Relaxed structures from a DFT study of these cases:
- (cyclopentadienyl)tris(dimethylamido)hafnium adsorbed on a full inhibitor layer of methanesulfonic acid (bound by MeSO3H + OH* → CH3SO3* + H2O; 3.4 per nm²) on amorphous SiO2 with 4.1 OH per nm²
- the reaction [CH3O3S]* + HfCp(NMe2)3 → NMe2* + [CH3O3S]Hf(C5H5)(NMe2)2 (HfCp(NMe2)3 = (cyclopentadienyl)tris(dimethylamido)hafnium) at a full inhibitor layer of methanesulfonic acid (bound by MeSO3H + OH* → CH3SO3* + H2O; 3.4 per nm²) on amorphous SiO2 with 4.1 OH per nm²
- the reaction O-H* + HfCp(NMe2)3 → O-Hf(C5H5)(NMe2)2* + HNMe2 (HfCp(NMe2)3 = (cyclopentadienyl)tris(dimethylamido)hafnium) at a full inhibitor layer of methanesulfonic acid (bound by MeSO3H + OH* → CH3SO3* + H2O; 3.4 per nm²) on amorphous SiO2 with 4.1 OH per nm²
- (cyclopentadienyl)tris(dimethylamido)hafnium adsorbed on a full inhibitor layer of methanesulfonic acid (bound by MeSO3H + OH* → CH3SO3* + H2O; 3.4 per nm²), less one molecule per cell, on amorphous SiO2 with 4.1 OH per nm²
- the reaction O-H* + HfCp(NMe2)3 → O-Hf(C5H5)(NMe2)2* + HNMe2 (HfCp(NMe2)3 = (cyclopentadienyl)tris(dimethylamido)hafnium) at a full inhibitor layer of methanesulfonic acid (bound by MeSO3H + OH* → CH3SO3* + H2O; 3.4 per nm²), less one molecule per cell, on amorphous SiO2 with 4.1 OH per nm²
- the reaction [CH3O3S]* + HfCp(NMe2)3 → NMe2* + [CH3O3S]Hf(C5H5)(NMe2)2 (HfCp(NMe2)3 = (cyclopentadienyl)tris(dimethylamido)hafnium) at a full inhibitor layer of methanesulfonic acid (bound by MeSO3H + OH* → CH3SO3* + H2O; 3.4 per nm²), less one molecule per cell, on amorphous SiO2 with 4.1 OH per nm²

They can include metastable forms and reference structures, such as a clean host or a free molecule. Learned potentials proposed many of the starting structures, and made any amorphous part.

A slab (C16H45HfN3O70S5Si29), relaxed in r2SCAN+rVV10 with the first 34 atoms held:
169
Lattice="12.0481 0 0 -0.1842 12.0409 0 0 0 30" pbc="T T F"
H 6.495 8.504 6
H 1.397 2.37 6.221
H 5.891 4.253 6.189
H 11.44 11.547 6.236
O 0.269 11.591 6.618
O 0.771 2.226 6.933
O 8.161 3.645 7.092
H 10.633 4.226 7.212
Si 6.606 3.958 7.436
Si 6.571 8.685 7.449
Si 0.771 0.764 7.654
O 7.192 10.182 7.744
H 2.94 4.14 7.884
Si 9.444 3.98 8.027
O 5.941 2.668 8.148
O 7.549 7.546 8.092
O 5.076 8.57 8.086
O 2.237 0.405 8.21
O 6.488 5.182 8.481
O 9.145 0.083 8.704
O 11.695 0.874 8.784
O 9.067 5.368 8.81
O 3.884 10.753 8.875
O 9.703 2.679 8.951
Si 7.654 6.183 8.968
Si 7.948 10.878 9.001
Si 3.326 0.06 9.346
Si 10.2 1.178 9.301
Si 4.285 9.267 9.312
O 8.806 9.659 9.647
O 2.968 8.441 9.835
O 6.863 11.426 10.101
O 5.329 9.28 10.562
O 2.308 11.819 10.685
Si 3.008 4.291 9.336
O 2.999 5.885 9.49
O 4.48 1.162 9.665
Si 5.365 2.518 9.664
O 4.383 3.745 9.993
O 1.803 3.563 10.145
O 7.305 6.454 10.514
Si 2.85 7.027 10.595
O 6.563 2.653 10.777
O 10.325 1.086 10.905
Si 9.222 9.473 11.211
O 1.418 6.788 11.324
O 10.708 9.987 11.488
O 11.758 3.239 11.593
O 4.143 7.04 11.593
Si 1.337 3.286 11.678
O 9.031 7.954 11.707
Si 7.118 11.465 11.71
O 9.074 3.143 11.916
Si 7.661 7.12 11.933
Si 4.972 8.414 11.926
O 7.924 0.863 12.047
Si 10.502 2.303 11.957
Si 7.59 2.43 12.007
Si 2.007 0.269 12.145
O 8.209 10.365 12.092
O 1.993 1.901 12.222
O 0.31 11.815 12.32
O 6.437 8.031 12.466
O 1.768 4.549 12.624
Si 1.205 6.076 12.778
Si 11.461 10.576 12.794
O 5.903 11.277 12.771
O 3.998 9.264 12.88
O 7.892 5.981 13.039
O 2.747 11.571 13.243
O 0.329 9.346 13.297
O 10.799 1.744 13.436
O 11.754 6.012 13.397
O 7.012 2.789 13.489
H 9.252 3.93 13.692
O 1.959 7.131 13.769
O 10.376 11.187 13.871
H 5.253 5.264 13.958
Si 3.34 10.255 13.98
Si 1.161 8.442 14.363
Si 5.897 11.327 14.404
Si 10.25 0.631 14.469
Si 8.537 5.802 14.506
O 9.115 4.292 14.579
O 8.726 1.074 14.725
Si 7.353 1.903 14.824
H 0.181 3.679 14.838
O 9.718 6.852 14.805
Si 11.3 6.454 14.928
O 2.32 9.415 14.918
O 6.192 0.79 14.955
C 4.968 5.266 15.01
O 7.123 10.389 14.964
O 4.512 10.76 14.964
H 3.92 5.543 15.12
O 5.76 7.735 15.133
O 0.044 7.839 15.361
O 0.897 11.785 15.422
H 5.146 4.306 15.483
O 7.387 5.946 15.671
C 11.81 3.854 15.829
S 5.909 6.496 15.837
O 10.978 0.751 15.935
O 2.916 3.01 15.852
H 10.856 3.332 15.915
O 7.229 2.857 16.149
N 11.65 5.281 16.074
H 10.862 9.963 16.186
O 8.324 8.851 16.397
S 7.672 10.119 16.439
S -0.017 11.999 16.513
H 0.447 3.433 16.564
O 8.42 11.276 16.834
H 4.736 1.101 16.865
H 5.549 9.279 17.007
C 11.338 10.467 17.023
H 3.053 0.519 17.083
S 3.223 2.825 17.239
O 5.661 6.477 17.244
H 3.154 7.105 17.298
C 11.141 5.559 17.415
H 0.126 9.876 17.397
C 6.218 10.026 17.428
C 3.826 1.189 17.453
H 5.766 11.016 17.476
O 9.134 2.321 17.623
H 10.176 5.058 17.579
H 2.021 5.785 17.609
H 11 6.634 17.564
O 0.613 0.662 17.668
S 7.726 2.549 17.653
O 4.221 3.781 17.799
H 10.614 10.674 17.807
H 7.975 4.866 17.89
C 2.483 6.679 18.056
O 6.85 1.553 18.199
O 2.067 2.989 18.178
H 11.844 5.196 18.171
H 1.659 7.387 18.236
H 6.321 4.313 18.299
C 7.383 4.102 18.388
H 6.564 9.727 18.416
H 4.033 1.02 18.507
H 4.621 7.898 19.068
N 3.204 6.365 19.28
H 7.687 3.997 19.429
Hf 2.875 4.419 19.635
H 0.359 2.628 19.73
C 3.898 7.514 19.799
H 11.042 3.73 19.861
H 5.467 2.578 20.01
H 3.198 8.33 20.036
N 0.886 4.637 20.112
C -0.008 3.504 20.265
H 11.392 6.046 20.41
C 4.806 3.125 20.666
H 0.993 6.66 20.661
H 4.439 7.26 20.71
H 5.758 5.132 20.796
C 0.346 5.791 20.794
H 3.182 1.646 21.072
C 4.956 4.465 21.075
C 3.594 2.635 21.216
H 11.9 3.235 21.326
C 3.848 4.801 21.897
H 0.23 5.617 21.878
C 3.013 3.667 21.991
H 3.664 5.758 22.362
H 2.081 3.607 22.533

A slab (C6H25NO67S4Si29), relaxed in r2SCAN+rVV10 with the first 34 atoms held:
132
Lattice="12.0481 0 0 -0.1842 12.0409 0 0 0 30" pbc="T T F"
H 6.495 8.504 6
H 1.397 2.37 6.221
H 5.891 4.253 6.189
H 11.44 11.547 6.235
O 0.269 11.591 6.618
O 0.771 2.226 6.933
O 8.161 3.645 7.092
H 10.633 4.226 7.212
Si 6.606 3.958 7.436
Si 6.571 8.685 7.449
Si 0.771 0.764 7.654
O 7.192 10.182 7.744
H 2.94 4.14 7.884
Si 9.444 3.98 8.027
O 5.941 2.668 8.148
O 7.549 7.546 8.092
O 5.076 8.57 8.086
O 2.237 0.405 8.21
O 6.488 5.182 8.481
O 9.145 0.083 8.704
O 11.695 0.874 8.784
O 9.067 5.368 8.81
O 3.884 10.753 8.875
O 9.703 2.679 8.951
Si 7.654 6.183 8.968
Si 7.948 10.878 9.001
Si 3.326 0.06 9.346
Si 10.2 1.178 9.301
Si 4.285 9.267 9.312
O 8.806 9.659 9.647
O 2.968 8.441 9.835
O 6.863 11.426 10.101
O 5.329 9.28 10.562
O 2.308 11.819 10.685
Si 3.007 4.297 9.335
O 3.003 5.89 9.484
O 4.478 1.162 9.662
Si 5.361 2.517 9.661
O 4.38 3.745 9.993
O 1.8 3.585 10.155
O 7.327 6.445 10.523
Si 2.849 7.028 10.593
O 6.558 2.646 10.772
O 10.319 1.081 10.904
Si 9.22 9.481 11.213
O 1.412 6.793 11.312
O 10.694 10.028 11.49
O 11.749 3.235 11.585
O 4.142 7.034 11.591
Si 1.325 3.299 11.683
O 9.044 7.961 11.711
Si 7.11 11.462 11.711
Si 10.489 2.303 11.949
O 9.063 3.144 11.895
Si 7.684 7.112 11.944
Si 4.977 8.407 11.926
Si 7.585 2.425 11.999
Si 2.014 0.282 12.144
O 7.918 0.858 12.059
O 8.196 10.359 12.094
O 2.002 1.92 12.225
O 0.311 11.844 12.311
O 6.439 8.007 12.466
O 1.722 4.568 12.643
Si 1.163 6.105 12.771
Si 11.454 10.613 12.794
O 5.886 11.27 12.757
O 3.994 9.247 12.881
O 7.944 5.985 13.059
O 2.775 11.579 13.22
O 0.322 9.377 13.276
O 10.771 1.759 13.431
O 11.7 6.081 13.366
O 7.009 2.796 13.478
H 9.234 3.885 13.682
H 5.356 5.233 13.715
O 1.923 7.156 13.764
O 10.389 11.216 13.894
Si 3.348 10.26 13.971
Si 1.138 8.479 14.354
Si 5.902 11.318 14.394
Si 10.248 0.656 14.492
Si 8.544 5.742 14.541
H 11.889 3.713 14.631
O 9.142 4.236 14.579
C 4.961 5.196 14.729
H 3.918 5.515 14.738
O 8.722 1.09 14.764
Si 7.337 1.903 14.814
O 6.182 0.787 14.923
Si 11.332 6.473 14.944
O 9.727 6.754 14.931
O 2.294 9.457 14.907
O 7.154 10.396 14.913
O 4.527 10.734 14.959
O 5.704 7.654 15.136
O 1.132 0.018 15.243
H 5.07 4.205 15.163
O 0.008 7.9 15.354
O 7.326 5.851 15.649
C -0.025 3.892 15.697
S 5.825 6.36 15.734
O 11.004 0.856 15.936
H 0.954 3.502 15.994
N 11.947 5.314 15.988
O 7.178 2.873 16.126
H 11.256 3.336 16.24
O 8.256 8.703 16.256
S 7.777 10.042 16.343
S 0.351 0.286 16.421
H 11.25 10.176 16.446
O 8.701 11.086 16.671
O 5.442 6.188 17.1
H 5.645 9.405 17.065
C 11.747 10.81 17.177
O 0.852 1.181 17.409
C 0.072 5.6 17.407
C 6.387 10.117 17.419
H 6.015 11.14 17.449
H 0.621 10.351 17.53
S 7.663 2.521 17.621
H 0.004 6.671 17.596
O 9.078 2.691 17.678
H 1.057 5.256 17.741
O 7.073 1.269 17.987
H 11.361 5.086 18.008
H 11.075 11.038 18.001
H 7.249 4.776 18.123
H 5.795 3.758 18.333
H 6.764 9.833 18.4
C 6.869 3.825 18.485
H 7.121 3.675 19.534

A slab (C15H43HfN3O68S4Si29), relaxed in r2SCAN+rVV10 with the first 34 atoms held:
163
Lattice="12.0481 0 0 -0.1842 12.0409 0 0 0 30" pbc="T T F"
H 6.495 8.504 6
H 1.397 2.37 6.221
H 5.891 4.253 6.189
H 11.44 11.547 6.236
O 0.269 11.591 6.618
O 0.771 2.226 6.933
O 8.161 3.645 7.092
H 10.633 4.226 7.212
Si 6.606 3.958 7.436
Si 6.571 8.685 7.449
Si 0.771 0.764 7.654
O 7.192 10.182 7.744
H 2.94 4.14 7.884
Si 9.444 3.98 8.027
O 5.941 2.668 8.148
O 7.549 7.546 8.092
O 5.076 8.57 8.086
O 2.237 0.405 8.21
O 6.488 5.182 8.481
O 9.145 0.083 8.704
O 11.695 0.874 8.784
O 9.067 5.368 8.81
O 3.884 10.753 8.875
O 9.703 2.679 8.951
Si 7.654 6.183 8.968
Si 7.948 10.878 9.001
Si 3.326 0.06 9.346
Si 10.2 1.178 9.301
Si 4.285 9.267 9.312
O 8.806 9.659 9.647
O 2.968 8.441 9.835
O 6.863 11.426 10.101
O 5.329 9.28 10.562
O 2.308 11.819 10.685
Si 3.007 4.297 9.331
O 3.001 5.893 9.468
O 4.466 1.166 9.657
Si 5.354 2.517 9.656
O 4.377 3.749 9.987
O 1.801 3.596 10.159
O 7.33 6.44 10.528
Si 2.851 7.025 10.578
O 6.539 2.631 10.761
O 10.345 1.105 10.904
Si 9.197 9.479 11.217
O 1.409 6.806 11.294
O 10.684 10.006 11.488
O 11.73 3.29 11.558
O 4.133 7.028 11.586
Si 1.299 3.314 11.676
O 9.021 7.963 11.741
Si 7.098 11.486 11.716
O 9.036 3.181 11.756
Si 10.451 2.377 11.914
Si 4.976 8.399 11.914
Si 7.596 2.45 11.967
Si 7.683 7.078 11.962
Si 2.003 0.282 12.141
O 7.935 0.876 12.056
O 8.17 10.357 12.088
O 1.956 1.92 12.221
O 0.314 11.816 12.358
O 6.411 7.941 12.496
O 1.696 4.582 12.649
Si 1.166 6.126 12.748
O 5.863 11.31 12.743
Si 11.412 10.604 12.801
O 3.994 9.243 12.868
O 7.989 5.938 13.063
O 11.683 6.135 13.322
O 0.235 9.358 13.348
O 2.742 11.598 13.259
O 10.741 1.828 13.401
O 7.032 2.846 13.438
O 1.903 7.172 13.762
O 10.309 11.253 13.826
Si 3.372 10.271 13.963
H 5.063 5.968 14.101
Si 10.205 0.702 14.409
Si 1.128 8.497 14.388
Si 5.937 11.351 14.405
Si 8.574 5.61 14.521
O 9.218 4.14 14.555
O 8.694 1.102 14.78
Si 7.31 1.94 14.769
O 6.132 0.857 14.856
Si 11.301 6.5 14.871
O 2.314 9.456 14.885
O 4.56 10.716 14.936
O 9.708 6.686 14.991
O 7.224 10.589 14.991
C 4.85 6.058 15.166
H 7.112 9.639 15.164
H 4.025 6.752 15.332
O 6.632 7.966 15.344
H 9.61 3.884 15.419
O 0.041 7.814 15.397
H 4.642 5.089 15.62
O 7.358 5.662 15.641
O 11.85 5.188 15.732
O 11.053 0.864 15.817
S 6.252 6.732 15.978
O 7.242 2.909 16.09
O 0.167 10.881 16.059
H 9.435 10.524 16.399
H 0.953 2.927 16.722
S 11.39 11.778 16.813
O 10.325 3.763 16.974
O 5.102 3.2 17.229
S 11.464 4.636 17.167
H 2.501 11.832 17.195
H 4.434 0.093 17.338
H 2.395 7.289 17.323
C 9.9 10.961 17.283
S 6.425 2.696 17.45
O 6.06 6.697 17.389
H 3.615 10.485 17.434
C 0.832 3.663 17.513
H 1.694 4.322 17.598
C 3.419 11.524 17.716
H 0.578 8.823 17.817
H 9.235 11.681 17.757
O 0.071 0.441 17.929
O 6.618 1.347 17.886
H 10.19 10.18 17.985
H 7.202 4.804 18.143
O 11.334 5.722 18.081
H 6.808 9.282 18.149
C 2.68 7.329 18.393
H 5.934 10.809 18.4
H 0.633 3.154 18.455
H 8.36 3.474 18.512
C 7.318 3.784 18.5
H 3.757 7.16 18.458
H 2.163 6.482 18.879
C 0.903 8.849 18.868
C 6.371 9.95 18.908
H 2.284 1.349 19.026
N 2.324 8.592 18.983
H 4.019 1.651 19.174
N 3.284 11.659 19.161
H 0.66 9.843 19.259
H 0.295 8.107 19.412
C 3.206 0.994 19.509
H 6.864 3.673 19.484
H 7.202 10.323 19.531
H 6.454 7.436 19.695
N 5.385 9.253 19.709
Hf 3.479 9.873 20.106
C 5.989 8.134 20.402
H 3.092 1.115 20.586
H 5.243 7.571 20.971
H 6.771 8.461 21.107
H 1.4 11.676 21.743
H 0.963 9.033 21.838
C 1.897 9.532 22.047
C 2.128 10.922 22.001
C 3.492 11.15 22.315
H 4.171 0.067 22.351
C 3.118 8.897 22.385
H 3.264 7.832 22.494
C 4.099 9.9 22.563
H 5.136 9.736 22.815

A slab (C15H43HfN3O68S4Si29), relaxed in r2SCAN+rVV10 with the first 34 atoms held:
163
Lattice="12.0481 0 0 -0.1842 12.0409 0 0 0 30" pbc="T T F"
H 6.495 8.504 6
H 1.397 2.37 6.221
H 5.891 4.253 6.189
H 11.44 11.547 6.236
O 0.269 11.591 6.618
O 0.771 2.226 6.933
O 8.161 3.645 7.092
H 10.633 4.226 7.212
Si 6.606 3.958 7.436
Si 6.571 8.685 7.449
Si 0.771 0.764 7.654
O 7.192 10.182 7.744
H 2.94 4.14 7.884
Si 9.444 3.98 8.027
O 5.941 2.668 8.148
O 7.549 7.546 8.092
O 5.076 8.57 8.086
O 2.237 0.405 8.21
O 6.488 5.182 8.481
O 9.145 0.083 8.704
O 11.695 0.874 8.784
O 9.067 5.368 8.81
O 3.884 10.753 8.875
O 9.703 2.679 8.951
Si 7.654 6.183 8.968
Si 7.948 10.878 9.001
Si 3.326 0.06 9.346
Si 10.2 1.178 9.301
Si 4.285 9.267 9.312
O 8.806 9.659 9.647
O 2.968 8.441 9.835
O 6.863 11.426 10.101
O 5.329 9.28 10.562
O 2.308 11.819 10.685
Si 3.008 4.298 9.332
O 3.007 5.893 9.471
O 4.467 1.165 9.657
Si 5.356 2.515 9.657
O 4.379 3.748 9.989
O 1.801 3.6 10.16
O 7.327 6.436 10.527
Si 2.853 7.026 10.58
O 6.537 2.623 10.768
O 10.347 1.107 10.904
Si 9.203 9.476 11.215
O 1.411 6.806 11.293
O 10.687 10.004 11.487
O 11.725 3.298 11.554
O 4.137 7.03 11.587
Si 1.294 3.318 11.676
O 9.03 7.957 11.731
Si 7.103 11.477 11.717
O 9.031 3.177 11.765
Si 10.451 2.378 11.916
Si 4.976 8.404 11.918
Si 7.596 2.436 11.973
Si 7.687 7.082 11.955
Si 1.998 0.283 12.139
O 7.944 0.864 12.058
O 8.173 10.348 12.088
O 1.945 1.921 12.219
O 0.314 11.806 12.361
O 6.421 7.954 12.485
O 1.694 4.586 12.649
Si 1.162 6.131 12.75
O 5.872 11.302 12.749
Si 11.407 10.598 12.808
O 3.986 9.249 12.865
O 7.984 5.945 13.062
O 11.683 6.138 13.326
O 2.74 11.605 13.255
O 10.746 1.834 13.401
O 7.026 2.813 13.448
O 0.212 9.345 13.367
H 5.367 5.559 13.648
O 1.905 7.175 13.762
O 10.309 11.257 13.827
Si 3.359 10.274 13.96
Si 10.234 0.706 14.421
Si 1.121 8.491 14.403
Si 5.939 11.312 14.411
Si 8.558 5.632 14.53
O 9.181 4.153 14.578
C 4.932 5.55 14.645
H 3.959 6.042 14.637
O 8.724 1.103 14.813
Si 7.329 1.922 14.787
O 6.185 0.805 14.895
Si 11.3 6.492 14.879
O 2.29 9.477 14.885
O 4.54 10.727 14.934
H 4.856 4.538 15.042
O 9.707 6.692 14.991
O 7.179 10.464 14.991
H 6.996 9.524 15.15
O 6.086 7.823 15.272
H 9.583 3.894 15.437
O 0.056 7.79 15.417
O 7.34 5.755 15.639
O 11.834 5.162 15.721
S 5.94 6.475 15.75
O 11.126 0.867 15.795
O 7.193 2.935 16.072
O -0.024 10.76 16.259
H 9.215 10.776 16.583
H 0.992 2.943 16.743
S 11.309 11.819 16.908
O 10.337 3.722 16.974
O 5.487 6.254 17.084
S 11.459 4.618 17.165
H 3.961 10.525 17.331
H 2.559 11.59 17.322
H 4.381 0.236 17.434
O 5.123 2.874 17.371
H 2.577 7.588 17.434
C 9.723 11.251 17.424
S 6.524 2.62 17.497
C 0.846 3.681 17.529
H 1.689 4.364 17.617
H 9.329 0.053 17.799
H 6.232 8.383 17.837
C 3.557 11.446 17.764
O 6.991 1.333 17.921
O 0.069 0.52 17.955
H 2.04 9.197 17.964
H 6.425 11.06 17.978
H 6.953 4.84 18.123
O 11.302 5.714 18.063
H 9.893 10.523 18.217
C 2.249 8.183 18.308
H 8.364 3.748 18.403
H 0.652 3.172 18.471
C 7.285 3.865 18.471
H 1.302 7.742 18.654
C 6.438 8.96 18.722
C 6.532 10.366 18.797
H 3.831 6.157 19.062
N 3.485 11.341 19.206
N 3.249 8.18 19.352
H 2.148 0.735 19.451
H 6.936 3.685 19.488
H 3.795 1.376 19.589
C 3.158 0.506 19.817
C 3.469 6.837 19.849
C 6.605 8.438 20.028
Hf 4.39 9.732 20.036
C 6.761 10.718 20.15
H 2.539 6.411 20.258
H 6.581 7.394 20.301
H 6.864 11.726 20.525
H 4.205 6.833 20.659
H 3.109 0.388 20.901
C 6.807 9.526 20.909
H 2.233 8.569 21.843
H 6.954 9.456 21.976
N 3.838 9.916 21.993
H 5.297 11.33 22.545
C 2.723 9.2 22.584
H 1.972 9.895 22.988
C 4.487 10.746 22.984
H 3.051 8.561 23.42
H 3.776 11.457 23.432
H 4.907 10.151 23.811

A slab (C15H43HfN3O68S4Si29), relaxed in r2SCAN+rVV10 with the first 34 atoms held:
163
Lattice="12.0481 0 0 -0.1842 12.0409 0 0 0 30" pbc="T T F"
H 6.495 8.504 6
H 1.397 2.37 6.221
H 5.891 4.253 6.189
H 11.44 11.547 6.236
O 0.269 11.591 6.618
O 0.771 2.226 6.933
O 8.161 3.645 7.092
H 10.633 4.226 7.212
Si 6.606 3.958 7.436
Si 6.571 8.685 7.449
Si 0.771 0.764 7.654
O 7.192 10.182 7.744
H 2.94 4.14 7.884
Si 9.444 3.98 8.027
O 5.941 2.668 8.148
O 7.549 7.546 8.092
O 5.076 8.57 8.086
O 2.237 0.405 8.21
O 6.488 5.182 8.481
O 9.145 0.083 8.704
O 11.695 0.874 8.784
O 9.067 5.368 8.81
O 3.884 10.753 8.875
O 9.703 2.679 8.951
Si 7.654 6.183 8.968
Si 7.948 10.878 9.001
Si 3.326 0.06 9.346
Si 10.2 1.178 9.301
Si 4.285 9.267 9.312
O 8.806 9.659 9.647
O 2.968 8.441 9.835
O 6.863 11.426 10.101
O 5.329 9.28 10.562
O 2.308 11.819 10.685
Si 3.003 4.296 9.331
O 2.988 5.892 9.465
O 4.465 1.167 9.657
Si 5.353 2.519 9.656
O 4.375 3.751 9.985
O 1.8 3.593 10.162
O 7.315 6.459 10.521
Si 2.853 7.024 10.577
O 6.538 2.633 10.76
O 10.339 1.102 10.905
Si 9.198 9.487 11.217
O 1.417 6.809 11.305
O 10.684 10.013 11.493
O 11.728 3.283 11.562
O 4.147 7.02 11.57
Si 1.298 3.312 11.68
O 9.016 7.972 11.737
Si 7.095 11.488 11.713
O 9.032 3.178 11.762
Si 10.446 2.373 11.917
Si 4.982 8.388 11.911
Si 7.588 2.455 11.974
Si 7.686 7.077 11.959
Si 2.005 0.281 12.141
O 7.92 0.878 12.069
O 8.172 10.366 12.087
O 1.956 1.919 12.224
O 0.317 11.814 12.37
O 6.412 7.932 12.531
O 1.692 4.58 12.653
O 5.846 11.294 12.718
Si 1.168 6.126 12.757
Si 11.406 10.608 12.812
O 3.986 9.221 12.866
O 8.042 5.921 13.02
O 11.683 6.132 13.329
O 2.751 11.594 13.254
O 10.73 1.83 13.407
O 7.017 2.855 13.44
O 0.219 9.36 13.369
O 1.9 7.172 13.774
O 10.306 11.26 13.838
Si 3.368 10.26 13.952
Si 10.191 0.709 14.42
Si 1.119 8.492 14.399
Si 5.935 11.343 14.378
Si 8.543 5.621 14.515
O 9.126 4.128 14.603
O 6.111 0.851 14.814
O 8.684 1.121 14.796
Si 7.287 1.942 14.768
Si 11.296 6.49 14.878
O 2.301 9.465 14.884
O 7.238 10.605 14.936
O 4.571 10.684 14.923
O 9.703 6.656 15.007
H 4.893 7.4 14.968
H 7.19 9.688 15.262
O 0.031 7.807 15.407
H 9.545 3.888 15.458
O 7.235 5.784 15.511
O 11.856 5.179 15.736
O 11.058 0.866 15.817
H 4.617 5.944 15.981
C 4.986 6.969 15.963
O 7.316 8.172 16.021
O 7.141 2.887 16.109
O 0.161 10.897 16.23
H 9.436 10.48 16.346
S 6.676 6.946 16.423
H 0.996 2.922 16.626
H 4.478 7.566 16.734
O 10.351 3.702 16.942
S 11.31 11.805 16.881
H 2.144 7.179 17.088
S 11.482 4.58 17.153
H 3.01 11.011 17.16
C 9.793 10.986 17.242
S 6.612 2.374 17.535
C 0.861 3.61 17.458
H 4.356 9.926 17.516
H 4.619 11.674 17.535
O 5.216 2.672 17.61
H 1.712 4.278 17.58
H 9.063 11.715 17.595
O 7.066 1.024 17.717
O 6.81 6.524 17.779
H 1.873 8.797 17.761
C 3.9 10.887 17.793
O 11.938 0.5 18.022
C 2.116 7.765 18.027
H 10.018 10.255 18.018
O 11.347 5.632 18.105
H 3.765 5.678 18.151
H 0.665 3.045 18.368
H 8.575 3.272 18.439
H 7.238 4.473 18.375
H 7.603 9.318 18.512
C 7.512 3.443 18.594
H 1.275 7.355 18.61
N 3.38 7.686 18.724
H 6.415 10.626 18.662
H 2.216 0.312 18.965
C 3.698 6.314 19.051
C 6.977 9.879 19.223
N 3.551 10.913 19.206
H 3.813 0.97 19.35
H 4.67 6.243 19.549
C 3.126 0.137 19.553
H 7.214 3.169 19.605
H 2.939 5.848 19.706
H 7.658 10.424 19.898
H 7.537 7.442 20.046
N 6.103 8.987 19.959
Hf 4.061 9.157 20.047
H 2.859 0.164 20.608
C 6.891 8.032 20.709
H 1.585 7.598 21.229
H 6.255 7.332 21.257
H 7.543 8.534 21.444
H 1.388 10.266 21.38
C 2.329 8.269 21.633
C 2.223 9.672 21.719
C 3.597 7.894 22.145
H 3.978 6.886 22.211
C 3.425 10.169 22.283
H 3.664 11.205 22.466
C 4.27 9.07 22.554
H 5.262 9.12 22.975

A slab (C4H20O68S4Si29), relaxed in r2SCAN+rVV10 with the first 34 atoms held:
125
Lattice="12.0481 0 0 -0.1842 12.0409 0 0 0 27.5" pbc="T T F"
H 6.495 8.504 6
H 1.397 2.37 6.221
H 5.891 4.253 6.189
H 11.44 11.547 6.235
O 0.269 11.591 6.618
O 0.771 2.226 6.933
O 8.161 3.645 7.092
H 10.633 4.226 7.212
Si 6.606 3.958 7.436
Si 6.571 8.685 7.449
Si 0.771 0.764 7.654
O 7.192 10.182 7.743
H 2.94 4.14 7.884
Si 9.444 3.98 8.027
O 5.941 2.668 8.148
O 7.549 7.546 8.092
O 5.076 8.57 8.086
O 2.237 0.405 8.21
O 6.488 5.182 8.481
O 9.145 0.083 8.704
O 11.695 0.874 8.784
O 9.067 5.368 8.81
O 3.884 10.753 8.875
O 9.703 2.679 8.951
Si 7.654 6.183 8.968
Si 7.948 10.878 9
Si 3.326 0.06 9.347
Si 10.2 1.178 9.301
Si 4.285 9.267 9.312
O 8.806 9.659 9.647
O 2.968 8.441 9.835
O 6.863 11.426 10.101
O 5.329 9.28 10.562
O 2.308 11.819 10.685
Si 3.012 4.298 9.331
O 3.013 5.893 9.465
O 4.466 1.166 9.655
Si 5.356 2.515 9.657
O 4.381 3.748 9.989
O 1.803 3.598 10.156
O 7.333 6.432 10.531
Si 2.856 7.024 10.575
O 6.54 2.625 10.763
O 10.343 1.105 10.904
Si 9.198 9.475 11.217
O 1.41 6.799 11.279
O 11.726 3.295 11.545
O 10.684 10.003 11.487
O 4.137 7.031 11.585
Si 1.295 3.315 11.671
O 9.023 7.957 11.738
Si 7.096 11.478 11.718
O 9.032 3.177 11.756
Si 10.451 2.38 11.911
Si 4.975 8.404 11.918
Si 7.595 2.443 11.971
Si 7.682 7.078 11.964
Si 1.999 0.28 12.14
O 7.932 0.868 12.063
O 8.171 10.351 12.086
O 1.946 1.919 12.216
O 0.313 11.807 12.356
O 6.415 7.95 12.489
O 1.693 4.583 12.644
Si 1.164 6.129 12.737
O 5.861 11.292 12.742
Si 11.404 10.601 12.805
O 3.992 9.247 12.872
O 7.973 5.95 13.084
O 11.682 6.143 13.306
O 2.738 11.599 13.257
O 10.75 1.839 13.397
O 7.03 2.836 13.442
O 0.212 9.35 13.364
O 1.905 7.175 13.747
O 10.305 11.263 13.822
H 5.271 5.678 13.889
Si 3.365 10.273 13.967
Si 10.226 0.713 14.414
Si 1.123 8.49 14.389
Si 5.936 11.321 14.406
Si 8.568 5.625 14.541
O 9.192 4.146 14.569
O 8.719 1.114 14.802
Si 7.321 1.931 14.774
O 6.167 0.824 14.854
C 4.912 5.727 14.917
Si 11.31 6.485 14.863
O 2.298 9.464 14.882
O 4.543 10.729 14.946
H 3.979 6.289 14.963
O 9.72 6.687 14.991
O 7.199 10.505 14.977
H 7.038 9.563 15.15
H 4.793 4.731 15.345
O 6.32 7.893 15.331
H 9.595 3.883 15.427
O 0.064 7.782 15.408
O 11.856 5.152 15.687
O 7.383 5.722 15.688
O 11.119 0.875 15.791
S 6.086 6.594 15.9
O 7.173 2.916 16.078
O 0.013 10.779 16.191
H 0.921 2.818 16.483
H 9.26 10.72 16.51
S 11.327 11.803 16.871
O 10.343 3.734 16.952
S 11.529 4.547 17.118
C 0.874 3.504 17.326
O 5.741 6.48 17.277
H 1.764 4.125 17.404
C 9.751 11.189 17.364
S 6.578 2.48 17.509
O 5.163 2.676 17.457
H 9.151 12.013 17.749
O 7.119 1.193 17.83
O 0.066 0.479 17.947
O 11.502 5.591 18.087
H 9.945 10.452 18.142
H 0.705 2.936 18.24
H 6.922 4.684 18.233
H 8.398 3.66 18.393
C 7.319 3.712 18.517
H 7.03 3.462 19.538
